Relaxed surfaces of MnAs (P63/mmc)

Miller indices refer to the conventional cell with roughly a = 3.7 Å, c = 5.8 Å. A slab's termination, or an adsorbate's site, needn't be the most stable one. Unless it was free, the lattice is the bulk crystal's, which may come from another functional.

A (10-10) slab (8 As and 8 Mn atoms, net moment 29.7 μB), relaxed in r2SCAN with the first 6 atoms held:
16
Lattice="3.7484 0 0 0 5.7068 0 0 0 26.1827" pbc="T T F"
Mn 0 0 11.468
Mn 0 2.853 11.468
As 1.874 1.427 12.55
As 0 4.28 13.632
Mn 1.874 0 14.714
Mn 1.874 2.853 14.714
As 0 4.28 7.181
Mn 1.874 2.916 8.282
Mn 1.874 5.644 8.282
As 0 1.427 9.212
As 1.874 4.28 10.458
As 0 1.427 15.725
As 1.874 4.28 16.97
Mn 0 0.063 17.9
Mn 0 2.791 17.9
As 1.874 1.427 19.001

A (10-12) slab (10 As and 10 Mn atoms, net moment 38.2 μB), relaxed in r2SCAN with the first 6 atoms held:
20
Lattice="3.7484 0 0 0 8.644 0 0 0 23.567" pbc="T T F"
As 0 1.2 9.998
As 1.874 3.897 11.426
Mn 1.874 1.329 11.784
Mn 0 5.652 11.784
As 1.874 7.406 12.141
As 0 1.459 13.569
As 1.874 0.008 7.109
Mn 0 1.688 7.481
Mn 1.874 6.131 7.58
As 1.874 3.577 7.685
As 0 6.366 9.297
Mn 0 3.751 9.552
Mn 1.874 8.14 9.629
Mn 1.874 3.163 13.938
Mn 0 7.552 14.015
As 0 4.937 14.27
As 1.874 7.726 15.882
Mn 1.874 5.172 15.987
Mn 0 0.971 16.086
As 1.874 2.651 16.458

A (20-21) slab (28 As and 28 Mn atoms, net moment 100.9 μB), relaxed in r2SCAN with the first 22 atoms held:
56
Lattice="7.4968 0 0 1.8742 11.8663 0 0 0 25.2083" pbc="T T F"
As 3.748 0.188 10.913
As 7.497 0.188 10.913
Mn 1.874 4.601 11.043
Mn 5.623 4.601 11.043
As 3.748 9.014 11.173
As 7.497 9.014 11.173
Mn 1.874 7.346 11.824
Mn 5.623 7.346 11.824
As 3.748 5.677 12.474
As 7.497 5.677 12.474
Mn 1.874 10.09 12.604
Mn 5.623 10.09 12.604
As 1.874 2.637 12.734
As 5.623 2.637 12.734
Mn 3.748 0.968 13.385
Mn 7.497 0.968 13.385
As 3.748 11.166 14.035
As 7.497 11.166 14.035
Mn 3.748 3.713 14.165
Mn 7.497 3.713 14.165
As 1.874 8.126 14.295
As 5.623 8.126 14.295
As 5.62 7.265 7.642
As 2.383 1.094 7.984
As 5.097 1.133 8.013
As 5.617 10.074 7.966
As 1.867 10.306 7.975
Mn 7.487 1.041 8.212
Mn 3.583 8.534 8.588
Mn 7.65 8.528 8.606
Mn 4.226 5.809 9.033
Mn 7.025 5.765 8.98
As 1.872 6.701 9.257
As 7.47 3.387 9.527
Mn 3.821 11.039 9.531
Mn 7.419 11.043 9.527
As 3.79 3.464 9.573
Mn 1.932 1.893 10.306
Mn 5.574 1.855 10.355
Mn 3.691 6.422 14.903
Mn 7.545 6.459 14.853
As 1.833 4.85 15.635
As 5.649 4.927 15.681
Mn 3.676 9.142 15.677
Mn 7.574 9.138 15.681
As 3.751 1.613 15.951
Mn 1.397 2.505 16.176
Mn 6.094 2.549 16.229
Mn 3.914 11.647 16.62
Mn 7.343 11.652 16.603
Mn 5.632 7.273 16.996
As 3.24 7.22 17.225
As 8.022 7.181 17.196
As 5.63 9.875 17.233
As 1.879 10.106 17.242
As 7.499 1.049 17.567

A (10-11) slab (16 As and 16 Mn atoms, net moment 59.9 μB), relaxed in r2SCAN with the first 14 atoms held:
32
Lattice="6.8278 0 0 -2.0578 7.2088 0 0 0 25.5666" pbc="T T F"
As 2.549 0.728 11.137
As 1.52 4.332 11.137
Mn 0.327 2.042 11.372
Mn -0.702 5.647 11.372
As 4.933 3.357 11.608
As 3.905 6.962 11.608
Mn 2.712 2.723 12.783
Mn 1.683 6.328 12.783
As 0.491 2.089 13.959
As -0.538 5.694 13.959
Mn 5.097 3.404 14.194
Mn 4.068 7.008 14.194
As 3.905 1.115 14.429
As 2.876 4.719 14.429
Mn 4.545 7.12 7.598
As 2.309 6.516 8.219
As 3.475 2.936 8.284
Mn 1.319 4.206 8.601
Mn 2.3 0.726 8.68
As 0.123 2.051 8.725
As -0.829 5.534 8.732
Mn 4.741 1.372 9.927
Mn 3.731 4.941 9.916
Mn 1.712 0.471 15.639
Mn 0.664 4.11 15.65
As 5.224 3.517 16.835
As 4.273 7 16.842
Mn 4.154 1.117 16.886
Mn 3.076 4.845 16.966
As 2.086 2.535 17.348
As 0.92 6.115 17.283
Mn -0.15 1.931 17.969
